Relaxed structures from a DFT study of an adlayer of NH on Co/Si-terminated CoSi2(110)

They can include metastable forms and reference structures, such as a clean host or a free molecule. Learned potentials proposed many of the starting structures, and made any amorphous part.

A slab (Co30HNSi60), relaxed in rev-vdW-DF2 with the first 54 atoms held:
92
Lattice="11.3475 0 0 -3.7825 10.6985 0 0 0 25" pbc="T T F"
Co 0 0 6
Si 6.935 0.446 6
Si 9.456 1.337 6
Co 5.043 1.783 6
Si 0.63 2.229 6
Si 3.152 3.12 6
Co -1.261 3.566 6
Si 5.674 4.012 6
Si 8.195 4.904 6
Co 3.783 5.349 6
Si -0.63 5.795 6
Si 1.891 6.687 6
Co -2.522 7.132 6
Si 4.413 7.578 6
Si 6.935 8.47 6
Co 2.522 8.915 6
Si -1.891 9.361 6
Si 0.63 10.253 6
Si 1.261 0.446 7.891
Co 8.195 0.892 7.891
Si 3.783 1.337 7.891
Si 6.304 2.229 7.891
Co 1.891 2.675 7.891
Si 8.826 3.12 7.891
Si 0 4.012 7.891
Co 6.935 4.458 7.891
Si 2.522 4.904 7.891
Si 5.043 5.795 7.891
Co 0.63 6.241 7.891
Si 7.565 6.687 7.891
Si -1.261 7.578 7.891
Co 5.674 8.024 7.891
Si 1.261 8.47 7.891
Si 3.782 9.361 7.891
Co -0.63 9.807 7.891
Si 6.304 10.253 7.891
Co 0 0 9.783
Si 6.935 0.446 9.783
Si 9.456 1.337 9.783
Co 5.043 1.783 9.783
Si 0.63 2.229 9.783
Si 3.152 3.12 9.783
Co -1.261 3.566 9.783
Si 5.674 4.012 9.783
Si 8.195 4.904 9.783
Co 3.783 5.349 9.783
Si -0.63 5.795 9.783
Si 1.891 6.687 9.783
Co -2.522 7.132 9.783
Si 4.413 7.578 9.783
Si 6.935 8.47 9.783
Co 2.522 8.915 9.783
Si -1.891 9.361 9.783
Si 0.63 10.253 9.783
Co 8.2 0.887 11.642
Co 6.929 4.462 11.642
Co 0.629 6.244 11.638
Co 5.674 8.024 11.64
Co -0.628 9.804 11.638
Si 1.257 0.448 11.708
Si 3.787 1.339 11.71
Si 6.307 2.235 11.676
Co 1.891 2.675 11.652
Si 8.822 3.114 11.676
Si -0.005 4.01 11.71
Si 2.525 4.902 11.708
Si 5.043 5.793 11.676
Si 7.577 6.69 11.694
Si -1.272 7.574 11.703
Si 1.272 8.473 11.703
Si 3.77 9.357 11.694
Si 6.304 10.256 11.676
Si 6.963 0.437 13.538
Co 5.109 1.786 13.538
Co 10.021 3.564 13.537
Si 8.166 4.913 13.538
Co 3.831 5.386 13.538
Si -0.634 5.787 13.522
Si 1.899 6.679 13.524
Si 4.418 7.601 13.533
Si 6.93 8.447 13.533
Si -1.899 9.369 13.524
Si 0.635 10.261 13.522
Co 7.516 10.662 13.538
Si 9.451 1.334 13.579
Si 0.621 2.227 13.552
Si 3.161 3.123 13.552
Si 5.679 4.016 13.578
Co 8.824 7.13 13.576
Co 2.524 8.918 13.576
N 1.891 2.676 14.674
H 1.89 2.678 15.694

A slab (Co30HNSi60), relaxed in rev-vdW-DF2 with the first 54 atoms held:
92
Lattice="11.3475 0 0 -3.7825 10.6985 0 0 0 25" pbc="T T F"
Co 0 0 6
Si 6.935 0.446 6
Si 9.456 1.337 6
Co 5.043 1.783 6
Si 0.63 2.229 6
Si 3.152 3.12 6
Co -1.261 3.566 6
Si 5.674 4.012 6
Si 8.195 4.904 6
Co 3.783 5.349 6
Si -0.63 5.795 6
Si 1.891 6.687 6
Co -2.522 7.132 6
Si 4.413 7.578 6
Si 6.935 8.47 6
Co 2.522 8.915 6
Si -1.891 9.361 6
Si 0.63 10.253 6
Si 1.261 0.446 7.891
Co 8.195 0.892 7.891
Si 3.783 1.337 7.891
Si 6.304 2.229 7.891
Co 1.891 2.675 7.891
Si 8.826 3.12 7.891
Si 0 4.012 7.891
Co 6.935 4.458 7.891
Si 2.522 4.904 7.891
Si 5.043 5.795 7.891
Co 0.63 6.241 7.891
Si 7.565 6.687 7.891
Si -1.261 7.578 7.891
Co 5.674 8.024 7.891
Si 1.261 8.47 7.891
Si 3.782 9.361 7.891
Co -0.63 9.807 7.891
Si 6.304 10.253 7.891
Co 0 0 9.783
Si 6.935 0.446 9.783
Si 9.456 1.337 9.783
Co 5.043 1.783 9.783
Si 0.63 2.229 9.783
Si 3.152 3.12 9.783
Co -1.261 3.566 9.783
Si 5.674 4.012 9.783
Si 8.195 4.904 9.783
Co 3.783 5.349 9.783
Si -0.63 5.795 9.783
Si 1.891 6.687 9.783
Co -2.522 7.132 9.783
Si 4.413 7.578 9.783
Si 6.935 8.47 9.783
Co 2.522 8.915 9.783
Si -1.891 9.361 9.783
Si 0.63 10.253 9.783
Co 8.19 0.896 11.645
Co 1.889 2.678 11.634
Co 6.934 4.457 11.644
Co 0.633 6.236 11.633
Co 5.68 8.02 11.646
Si 1.257 0.445 11.709
Si 3.785 1.335 11.708
Si 6.303 2.225 11.676
Si 8.839 3.123 11.694
Si -0.011 4.007 11.704
Si 2.532 4.907 11.704
Si 5.03 5.791 11.694
Si 7.566 6.689 11.676
Si -1.263 7.577 11.708
Si 1.266 8.468 11.71
Si 3.786 9.366 11.676
Co -0.63 9.805 11.652
Si 6.302 10.247 11.676
Co 11.283 -0.001 13.538
Si 9.431 1.348 13.535
Co 5.09 1.82 13.538
Si 0.634 2.223 13.526
Si 3.152 3.109 13.528
Si 5.673 4.034 13.53
Si 8.198 4.881 13.528
Si -0.628 5.804 13.529
Si 1.887 6.69 13.526
Co 8.78 7.094 13.538
Si 4.437 7.565 13.535
Co 2.586 8.915 13.538
Si 6.932 0.446 13.576
Co 10.087 3.563 13.576
Co 3.783 5.35 13.576
Si 6.938 8.468 13.576
Si -1.899 9.358 13.551
Si 0.638 10.254 13.552
N -0.632 9.808 14.675
H -0.632 9.81 15.695

A slab (Co30H3N3Si60), relaxed in rev-vdW-DF2 with the first 54 atoms held:
96
Lattice="11.3475 0 0 -3.7825 10.6985 0 0 0 25" pbc="T T F"
Co 0 0 6
Si 6.935 0.446 6
Si 9.456 1.337 6
Co 5.043 1.783 6
Si 0.63 2.229 6
Si 3.152 3.12 6
Co -1.261 3.566 6
Si 5.674 4.012 6
Si 8.195 4.904 6
Co 3.783 5.349 6
Si -0.63 5.795 6
Si 1.891 6.687 6
Co -2.522 7.132 6
Si 4.413 7.578 6
Si 6.935 8.47 6
Co 2.522 8.915 6
Si -1.891 9.361 6
Si 0.63 10.253 6
Si 1.261 0.446 7.891
Co 8.195 0.892 7.891
Si 3.783 1.337 7.891
Si 6.304 2.229 7.891
Co 1.891 2.675 7.891
Si 8.826 3.12 7.891
Si 0 4.012 7.891
Co 6.935 4.458 7.891
Si 2.522 4.904 7.891
Si 5.043 5.795 7.891
Co 0.63 6.241 7.891
Si 7.565 6.687 7.891
Si -1.261 7.578 7.891
Co 5.674 8.024 7.891
Si 1.261 8.47 7.891
Si 3.782 9.361 7.891
Co -0.63 9.807 7.891
Si 6.304 10.253 7.891
Co 0 0 9.783
Si 6.935 0.446 9.783
Si 9.456 1.337 9.783
Co 5.043 1.783 9.783
Si 0.63 2.229 9.783
Si 3.152 3.12 9.783
Co -1.261 3.566 9.783
Si 5.674 4.012 9.783
Si 8.195 4.904 9.783
Co 3.783 5.349 9.783
Si -0.63 5.795 9.783
Si 1.891 6.687 9.783
Co -2.522 7.132 9.783
Si 4.413 7.578 9.783
Si 6.935 8.47 9.783
Co 2.522 8.915 9.783
Si -1.891 9.361 9.783
Si 0.63 10.253 9.783
Co 1.891 2.676 11.634
Co 0.63 6.242 11.634
Co -0.631 9.808 11.634
Si 1.262 0.451 11.726
Co 8.195 0.892 11.656
Si 3.781 1.333 11.726
Si 6.311 2.233 11.661
Si 8.819 3.117 11.661
Si 0.001 4.017 11.726
Co 6.935 4.458 11.656
Si 2.52 4.899 11.726
Si 5.051 5.799 11.661
Si 7.558 6.683 11.661
Si -1.26 7.583 11.726
Co 5.674 8.024 11.656
Si 1.26 8.466 11.726
Si 3.79 9.365 11.661
Si 6.297 10.249 11.661
Co 5.141 1.816 13.521
Si 0.612 2.223 13.529
Si 3.17 3.128 13.529
Co 9.988 3.535 13.521
Co 3.88 5.382 13.521
Si -0.649 5.789 13.529
Si 1.91 6.694 13.529
Co 8.728 7.101 13.521
Co 2.619 8.948 13.521
Si -1.91 9.355 13.529
Si 0.649 10.26 13.529
Co 7.467 10.667 13.521
Si 6.949 0.447 13.581
Si 9.441 1.339 13.581
Si 5.688 4.013 13.581
Si 8.18 4.905 13.581
Si 4.428 7.579 13.581
Si 6.919 8.471 13.581
N 1.891 2.676 14.644
N 0.631 6.241 14.644
N -0.629 9.805 14.644
H 1.892 2.674 15.664
H 0.632 6.239 15.664
H -0.628 9.803 15.664

A slab (Co30H3N3Si60), relaxed in rev-vdW-DF2 with the first 54 atoms held:
96
Lattice="11.3475 0 0 -3.7825 10.6985 0 0 0 25" pbc="T T F"
Co 0 0 6
Si 6.935 0.446 6
Si 9.456 1.337 6
Co 5.043 1.783 6
Si 0.63 2.229 6
Si 3.152 3.12 6
Co -1.261 3.566 6
Si 5.674 4.012 6
Si 8.195 4.904 6
Co 3.783 5.349 6
Si -0.63 5.795 6
Si 1.891 6.687 6
Co -2.522 7.132 6
Si 4.413 7.578 6
Si 6.935 8.47 6
Co 2.522 8.915 6
Si -1.891 9.361 6
Si 0.63 10.253 6
Si 1.261 0.446 7.891
Co 8.195 0.892 7.891
Si 3.783 1.337 7.891
Si 6.304 2.229 7.891
Co 1.891 2.675 7.891
Si 8.826 3.12 7.891
Si 0 4.012 7.891
Co 6.935 4.458 7.891
Si 2.522 4.904 7.891
Si 5.043 5.795 7.891
Co 0.63 6.241 7.891
Si 7.565 6.687 7.891
Si -1.261 7.578 7.891
Co 5.674 8.024 7.891
Si 1.261 8.47 7.891
Si 3.782 9.361 7.891
Co -0.63 9.807 7.891
Si 6.304 10.253 7.891
Co 0 0 9.783
Si 6.935 0.446 9.783
Si 9.456 1.337 9.783
Co 5.043 1.783 9.783
Si 0.63 2.229 9.783
Si 3.152 3.12 9.783
Co -1.261 3.566 9.783
Si 5.674 4.012 9.783
Si 8.195 4.904 9.783
Co 3.783 5.349 9.783
Si -0.63 5.795 9.783
Si 1.891 6.687 9.783
Co -2.522 7.132 9.783
Si 4.413 7.578 9.783
Si 6.935 8.47 9.783
Co 2.522 8.915 9.783
Si -1.891 9.361 9.783
Si 0.63 10.253 9.783
Co 8.197 0.879 11.643
Co 6.933 4.457 11.65
Co 0.626 6.25 11.631
Co 5.675 8.018 11.645
Co -0.63 9.807 11.632
Si 1.268 0.448 11.686
Si 3.781 1.338 11.693
Si 6.31 2.235 11.691
Co 1.899 2.676 11.662
Si 8.82 3.109 11.694
Si 0.005 4.021 11.692
Si 2.499 4.898 11.667
Si 5.051 5.798 11.705
Si 7.57 6.683 11.721
Si -1.25 7.586 11.659
Si 1.266 8.467 11.689
Si 3.775 9.345 11.716
Si 6.3 10.243 11.687
Si 6.917 0.41 13.506
Si 9.496 1.35 13.538
Co 5.059 1.757 13.518
Co -1.263 3.575 13.512
Si 8.195 4.929 13.547
Co 3.715 5.344 13.481
Co -2.403 7.169 13.517
Si 4.403 7.579 13.547
Si 6.953 8.446 13.541
Si 0.605 10.25 13.535
Co 7.566 10.685 13.505
Si 0.634 2.223 13.558
Si 3.16 3.102 13.601
Si 5.654 4.011 13.563
Si -0.584 5.775 13.588
Si 1.849 6.683 13.585
Co 2.459 8.897 13.56
Si -1.883 9.391 13.571
N 1.884 2.636 14.71
N 6.914 4.523 14.674
N 5.692 7.98 14.668
H 1.874 2.602 15.729
H 6.929 4.508 15.694
H 5.675 8.037 15.686

A slab (Co30H3N3Si60), relaxed in rev-vdW-DF2 with the first 54 atoms held:
96
Lattice="11.3475 0 0 -3.7825 10.6985 0 0 0 25" pbc="T T F"
Co 0 0 6
Si 6.935 0.446 6
Si 9.456 1.337 6
Co 5.043 1.783 6
Si 0.63 2.229 6
Si 3.152 3.12 6
Co -1.261 3.566 6
Si 5.674 4.012 6
Si 8.195 4.904 6
Co 3.783 5.349 6
Si -0.63 5.795 6
Si 1.891 6.687 6
Co -2.522 7.132 6
Si 4.413 7.578 6
Si 6.935 8.47 6
Co 2.522 8.915 6
Si -1.891 9.361 6
Si 0.63 10.253 6
Si 1.261 0.446 7.891
Co 8.195 0.892 7.891
Si 3.783 1.337 7.891
Si 6.304 2.229 7.891
Co 1.891 2.675 7.891
Si 8.826 3.12 7.891
Si 0 4.012 7.891
Co 6.935 4.458 7.891
Si 2.522 4.904 7.891
Si 5.043 5.795 7.891
Co 0.63 6.241 7.891
Si 7.565 6.687 7.891
Si -1.261 7.578 7.891
Co 5.674 8.024 7.891
Si 1.261 8.47 7.891
Si 3.782 9.361 7.891
Co -0.63 9.807 7.891
Si 6.304 10.253 7.891
Co 0 0 9.783
Si 6.935 0.446 9.783
Si 9.456 1.337 9.783
Co 5.043 1.783 9.783
Si 0.63 2.229 9.783
Si 3.152 3.12 9.783
Co -1.261 3.566 9.783
Si 5.674 4.012 9.783
Si 8.195 4.904 9.783
Co 3.783 5.349 9.783
Si -0.63 5.795 9.783
Si 1.891 6.687 9.783
Co -2.522 7.132 9.783
Si 4.413 7.578 9.783
Si 6.935 8.47 9.783
Co 2.522 8.915 9.783
Si -1.891 9.361 9.783
Si 0.63 10.253 9.783
Co 1.899 2.671 11.626
Co 6.937 4.449 11.647
Co 5.671 8.032 11.647
Co -0.639 9.811 11.626
Si 1.262 0.443 11.681
Co 8.195 0.892 11.651
Si 3.781 1.34 11.681
Si 6.291 2.228 11.712
Si 8.824 3.125 11.693
Si 0.005 4.015 11.689
Si 2.504 4.895 11.67
Si 5.057 5.808 11.702
Co 0.63 6.241 11.676
Si 7.551 6.674 11.702
Si -1.244 7.587 11.67
Si 1.255 8.466 11.689
Si 3.784 9.357 11.693
Si 6.317 10.254 11.712
Co 0.063 0.035 13.55
Si 6.882 0.452 13.498
Si 9.509 1.331 13.498
Co 4.981 1.748 13.55
Si 0.659 2.25 13.533
Co -1.246 3.542 13.518
Si 5.667 3.995 13.543
Co 3.737 5.321 13.479
Co -2.477 7.161 13.479
Si 6.941 8.487 13.543
Co 2.506 8.94 13.518
Si 0.601 10.232 13.534
Si 3.133 3.108 13.578
Si 8.21 4.909 13.564
Si -0.626 5.777 13.604
Si 1.887 6.705 13.604
Si 4.398 7.573 13.564
Si -1.873 9.373 13.578
N 6.922 4.467 14.673
N 0.63 6.241 14.733
N 5.686 8.015 14.673
H 6.939 4.393 15.691
H 5.669 8.088 15.691
H 0.63 6.243 15.752

A slab (Co30H6N6Si60), relaxed in rev-vdW-DF2 with the first 54 atoms held:
102
Lattice="11.3475 0 0 -3.7825 10.6985 0 0 0 25" pbc="T T F"
Co 0 0 6
Si 6.935 0.446 6
Si 9.456 1.337 6
Co 5.043 1.783 6
Si 0.63 2.229 6
Si 3.152 3.12 6
Co -1.261 3.566 6
Si 5.674 4.012 6
Si 8.195 4.904 6
Co 3.783 5.349 6
Si -0.63 5.795 6
Si 1.891 6.687 6
Co -2.522 7.132 6
Si 4.413 7.578 6
Si 6.935 8.47 6
Co 2.522 8.915 6
Si -1.891 9.361 6
Si 0.63 10.253 6
Si 1.261 0.446 7.891
Co 8.195 0.892 7.891
Si 3.783 1.337 7.891
Si 6.304 2.229 7.891
Co 1.891 2.675 7.891
Si 8.826 3.12 7.891
Si 0 4.012 7.891
Co 6.935 4.458 7.891
Si 2.522 4.904 7.891
Si 5.043 5.795 7.891
Co 0.63 6.241 7.891
Si 7.565 6.687 7.891
Si -1.261 7.578 7.891
Co 5.674 8.024 7.891
Si 1.261 8.47 7.891
Si 3.782 9.361 7.891
Co -0.63 9.807 7.891
Si 6.304 10.253 7.891
Co 0 0 9.783
Si 6.935 0.446 9.783
Si 9.456 1.337 9.783
Co 5.043 1.783 9.783
Si 0.63 2.229 9.783
Si 3.152 3.12 9.783
Co -1.261 3.566 9.783
Si 5.674 4.012 9.783
Si 8.195 4.904 9.783
Co 3.783 5.349 9.783
Si -0.63 5.795 9.783
Si 1.891 6.687 9.783
Co -2.522 7.132 9.783
Si 4.413 7.578 9.783
Si 6.935 8.47 9.783
Co 2.522 8.915 9.783
Si -1.891 9.361 9.783
Si 0.63 10.253 9.783
Si 1.276 0.452 11.682
Co 8.195 0.89 11.656
Si 3.766 1.328 11.68
Si 6.32 2.235 11.682
Co 1.891 2.674 11.656
Si 8.81 3.112 11.681
Si 0.016 4.019 11.682
Co 6.934 4.457 11.656
Si 2.505 4.894 11.68
Si 5.059 5.801 11.682
Co 0.63 6.24 11.656
Si 7.549 6.678 11.681
Si -1.245 7.584 11.682
Co 5.673 8.023 11.656
Si 1.245 8.461 11.68
Si 3.798 9.368 11.682
Co -0.631 9.806 11.656
Si 6.288 10.244 11.681
Co 5.043 1.779 13.464
Co 10.087 3.562 13.464
Co 3.782 5.345 13.463
Co 8.825 7.128 13.464
Co 2.521 8.912 13.464
Co 7.564 10.694 13.464
Si 6.93 0.437 13.57
Si 9.46 1.339 13.571
Si 0.626 2.22 13.57
Si 3.156 3.122 13.571
Si 5.669 4.003 13.57
Si 8.199 4.905 13.571
Si -0.635 5.786 13.57
Si 1.895 6.688 13.571
Si 4.408 7.569 13.57
Si 6.939 8.471 13.571
Si -1.896 9.352 13.57
Si 0.634 10.254 13.571
N 8.195 0.887 14.703
N 1.891 2.668 14.703
N 6.934 4.453 14.703
N 0.629 6.238 14.703
N 5.673 8.019 14.703
N -0.631 9.803 14.703
H 8.196 0.882 15.722
H 1.893 2.662 15.722
H 6.936 4.446 15.722
H 0.632 6.231 15.722
H 5.675 8.012 15.722
H -0.629 9.796 15.722

A slab (Co30H6N6Si60), relaxed in rev-vdW-DF2 with the first 54 atoms held:
102
Lattice="11.3475 0 0 -3.7825 10.6985 0 0 0 25" pbc="T T F"
Co 0 0 6
Si 6.935 0.446 6
Si 9.456 1.337 6
Co 5.043 1.783 6
Si 0.63 2.229 6
Si 3.152 3.12 6
Co -1.261 3.566 6
Si 5.674 4.012 6
Si 8.195 4.904 6
Co 3.783 5.349 6
Si -0.63 5.795 6
Si 1.891 6.687 6
Co -2.522 7.132 6
Si 4.413 7.578 6
Si 6.935 8.47 6
Co 2.522 8.915 6
Si -1.891 9.361 6
Si 0.63 10.253 6
Si 1.261 0.446 7.891
Co 8.195 0.892 7.891
Si 3.783 1.337 7.891
Si 6.304 2.229 7.891
Co 1.891 2.675 7.891
Si 8.826 3.12 7.891
Si 0 4.012 7.891
Co 6.935 4.458 7.891
Si 2.522 4.904 7.891
Si 5.043 5.795 7.891
Co 0.63 6.241 7.891
Si 7.565 6.687 7.891
Si -1.261 7.578 7.891
Co 5.674 8.024 7.891
Si 1.261 8.47 7.891
Si 3.782 9.361 7.891
Co -0.63 9.807 7.891
Si 6.304 10.253 7.891
Co 0 0 9.783
Si 6.935 0.446 9.783
Si 9.456 1.337 9.783
Co 5.043 1.783 9.783
Si 0.63 2.229 9.783
Si 3.152 3.12 9.783
Co -1.261 3.566 9.783
Si 5.674 4.012 9.783
Si 8.195 4.904 9.783
Co 3.783 5.349 9.783
Si -0.63 5.795 9.783
Si 1.891 6.687 9.783
Co -2.522 7.132 9.783
Si 4.413 7.578 9.783
Si 6.935 8.47 9.783
Co 2.522 8.915 9.783
Si -1.891 9.361 9.783
Si 0.63 10.253 9.783
Si 6.436 2.302 11.534
Si 3.881 9.521 11.527
Si 1.308 0.503 11.573
Co 6.944 4.515 11.599
Si 2.454 4.884 11.577
Co 0.627 6.251 11.633
Si 1.142 8.456 11.58
Si 6.334 10.192 11.624
Si 3.864 1.279 11.705
Si 8.86 3.21 11.689
Si 0.01 4.011 11.672
Si 5.007 5.68 11.721
Si 7.498 6.729 11.683
Si -1.267 7.557 11.656
Co 5.504 7.971 11.794
Co -0.684 9.803 11.776
Co 8.313 0.985 11.867
Co 1.942 2.674 11.899
Co 2.735 8.585 13.124
Co 5.477 1.553 13.344
Co -3.407 10.042 13.315
Co 3.635 4.915 13.441
Co -1.228 3.665 13.517
Si 5.737 3.877 13.51
Si 8.24 5.014 13.477
Co -2.532 7.284 13.511
Si 0.994 10.057 13.538
Si -0.686 5.863 13.562
Si 1.892 6.421 13.626
Si 7.176 0.01 13.704
Si 4.328 7.069 13.728
Si 6.738 8.15 13.725
Si 9.785 0.658 13.783
Si 1.043 1.536 13.812
Si 3.487 2.649 13.764
Si -1.413 9.162 13.89
N -0.586 2.047 14.469
N 7.033 4.384 14.597
N 8.509 0.131 14.859
N 2.363 1.898 14.9
N 5.56 7.551 14.884
N -0.058 9.584 14.877
H -0.623 2.123 15.495
H 2.671 1.244 15.625
H 7.072 4.315 15.615
H 4.88 10.13 15.591
H 5.811 7.054 15.74
H 0.247 9.134 15.741

A slab (Co30H6N6Si60), relaxed in rev-vdW-DF2 with the first 54 atoms held:
102
Lattice="11.3475 0 0 -3.7825 10.6985 0 0 0 25" pbc="T T F"
Co 0 0 6
Si 6.935 0.446 6
Si 9.456 1.337 6
Co 5.043 1.783 6
Si 0.63 2.229 6
Si 3.152 3.12 6
Co -1.261 3.566 6
Si 5.674 4.012 6
Si 8.195 4.904 6
Co 3.783 5.349 6
Si -0.63 5.795 6
Si 1.891 6.687 6
Co -2.522 7.132 6
Si 4.413 7.578 6
Si 6.935 8.47 6
Co 2.522 8.915 6
Si -1.891 9.361 6
Si 0.63 10.253 6
Si 1.261 0.446 7.891
Co 8.195 0.892 7.891
Si 3.783 1.337 7.891
Si 6.304 2.229 7.891
Co 1.891 2.675 7.891
Si 8.826 3.12 7.891
Si 0 4.012 7.891
Co 6.935 4.458 7.891
Si 2.522 4.904 7.891
Si 5.043 5.795 7.891
Co 0.63 6.241 7.891
Si 7.565 6.687 7.891
Si -1.261 7.578 7.891
Co 5.674 8.024 7.891
Si 1.261 8.47 7.891
Si 3.782 9.361 7.891
Co -0.63 9.807 7.891
Si 6.304 10.253 7.891
Co 0 0 9.783
Si 6.935 0.446 9.783
Si 9.456 1.337 9.783
Co 5.043 1.783 9.783
Si 0.63 2.229 9.783
Si 3.152 3.12 9.783
Co -1.261 3.566 9.783
Si 5.674 4.012 9.783
Si 8.195 4.904 9.783
Co 3.783 5.349 9.783
Si -0.63 5.795 9.783
Si 1.891 6.687 9.783
Co -2.522 7.132 9.783
Si 4.413 7.578 9.783
Si 6.935 8.47 9.783
Co 2.522 8.915 9.783
Si -1.891 9.361 9.783
Si 0.63 10.253 9.783
Si 1.269 0.362 11.632
Si 6.378 2.27 11.636
Si -0.022 4.07 11.635
Co 6.97 4.491 11.642
Si 2.451 4.827 11.628
Co 0.652 6.263 11.64
Si -1.225 7.606 11.646
Si 6.246 10.235 11.55
Co 8.235 0.911 11.734
Si 3.705 1.374 11.662
Si 8.835 3.142 11.704
Si 5.056 5.757 11.68
Si 7.553 6.707 11.662
Si 1.253 8.458 11.66
Si 3.782 9.384 11.652
Co -0.582 9.838 11.676
Co 1.711 2.594 11.809
Co 5.673 8.029 11.801
Co 7.578 10.005 13.338
Co 5.001 1.995 13.407
Co 2.532 8.832 13.412
Si 6.819 0.506 13.531
Co -1.195 3.756 13.477
Co 3.756 4.96 13.451
Si 8.306 5.073 13.491
Si 4.256 7.257 13.527
Co -2.583 7.353 13.49
Si 0.751 10.392 13.52
Si 5.882 4.061 13.617
Si -0.704 5.969 13.559
Si 1.932 6.473 13.589
Si 9.456 0.633 13.747
Si 2.903 2.879 13.732
Si -1.612 9.351 13.657
Si 0.675 1.519 13.762
Si 6.679 8.055 13.927
N 10.395 2.046 14.397
N 7.159 4.532 14.702
N 8.059 0.383 14.769
N -0.383 9.895 14.759
N 1.869 2.084 14.894
N 5.328 7.55 14.892
H 10.379 2.136 15.421
H 7.989 0.074 15.738
H 7.176 4.629 15.716
H 2.166 1.634 15.76
H 5.325 7.07 15.792
H -0.273 9.754 15.762

A slab (Co30H6N6Si60), relaxed in rev-vdW-DF2 with the first 54 atoms held:
102
Lattice="11.3475 0 0 -3.7825 10.6985 0 0 0 25" pbc="T T F"
Co 0 0 6
Si 6.935 0.446 6
Si 9.456 1.337 6
Co 5.043 1.783 6
Si 0.63 2.229 6
Si 3.152 3.12 6
Co -1.261 3.566 6
Si 5.674 4.012 6
Si 8.195 4.904 6
Co 3.783 5.349 6
Si -0.63 5.795 6
Si 1.891 6.687 6
Co -2.522 7.132 6
Si 4.413 7.578 6
Si 6.935 8.47 6
Co 2.522 8.915 6
Si -1.891 9.361 6
Si 0.63 10.253 6
Si 1.261 0.446 7.891
Co 8.195 0.892 7.891
Si 3.783 1.337 7.891
Si 6.304 2.229 7.891
Co 1.891 2.675 7.891
Si 8.826 3.12 7.891
Si 0 4.012 7.891
Co 6.935 4.458 7.891
Si 2.522 4.904 7.891
Si 5.043 5.795 7.891
Co 0.63 6.241 7.891
Si 7.565 6.687 7.891
Si -1.261 7.578 7.891
Co 5.674 8.024 7.891
Si 1.261 8.47 7.891
Si 3.782 9.361 7.891
Co -0.63 9.807 7.891
Si 6.304 10.253 7.891
Co 0 0 9.783
Si 6.935 0.446 9.783
Si 9.456 1.337 9.783
Co 5.043 1.783 9.783
Si 0.63 2.229 9.783
Si 3.152 3.12 9.783
Co -1.261 3.566 9.783
Si 5.674 4.012 9.783
Si 8.195 4.904 9.783
Co 3.783 5.349 9.783
Si -0.63 5.795 9.783
Si 1.891 6.687 9.783
Co -2.522 7.132 9.783
Si 4.413 7.578 9.783
Si 6.935 8.47 9.783
Co 2.522 8.915 9.783
Si -1.891 9.361 9.783
Si 0.63 10.253 9.783
Si 1.291 0.403 11.662
Co 8.195 0.892 11.658
Si 3.752 1.378 11.662
Si 6.35 2.273 11.655
Co 1.821 2.641 11.689
Si 8.825 3.098 11.67
Si 0.001 4.034 11.669
Co 7.005 4.491 11.686
Si 2.476 4.858 11.654
Si 5.074 5.753 11.662
Co 0.631 6.241 11.658
Si 7.535 6.728 11.662
Si -1.215 7.622 11.655
Co 5.604 7.99 11.689
Si 1.26 8.446 11.669
Si 3.784 9.384 11.669
Co -0.56 9.84 11.687
Si 6.259 10.208 11.654
Co -1.258 3.562 13.43
Co 2.524 8.912 13.43
Si 0.5 1.989 13.538
Co 4.984 2.076 13.454
Co 3.842 5.049 13.453
Si 8.328 5.133 13.535
Si 4.281 7.339 13.538
Co -2.582 7.425 13.454
Co 7.624 10.397 13.453
Si 0.763 10.483 13.535
Si 6.869 0.594 13.559
Si 9.524 1.184 13.559
Si -0.697 5.943 13.559
Si 1.959 6.533 13.559
Si 2.898 3.003 13.678
Si 5.928 4.123 13.674
Si 6.68 8.352 13.679
Si -1.637 9.472 13.674
N 8.197 0.891 14.681
N 0.631 6.238 14.681
N 1.638 2.486 14.769
N 7.189 4.638 14.766
N 5.419 7.835 14.77
N -0.376 9.987 14.766
H 8.2 0.879 15.701
H 0.634 6.227 15.701
H 1.658 2.311 15.773
H 7.177 4.795 15.772
H 5.436 7.664 15.774
H -0.388 10.143 15.772
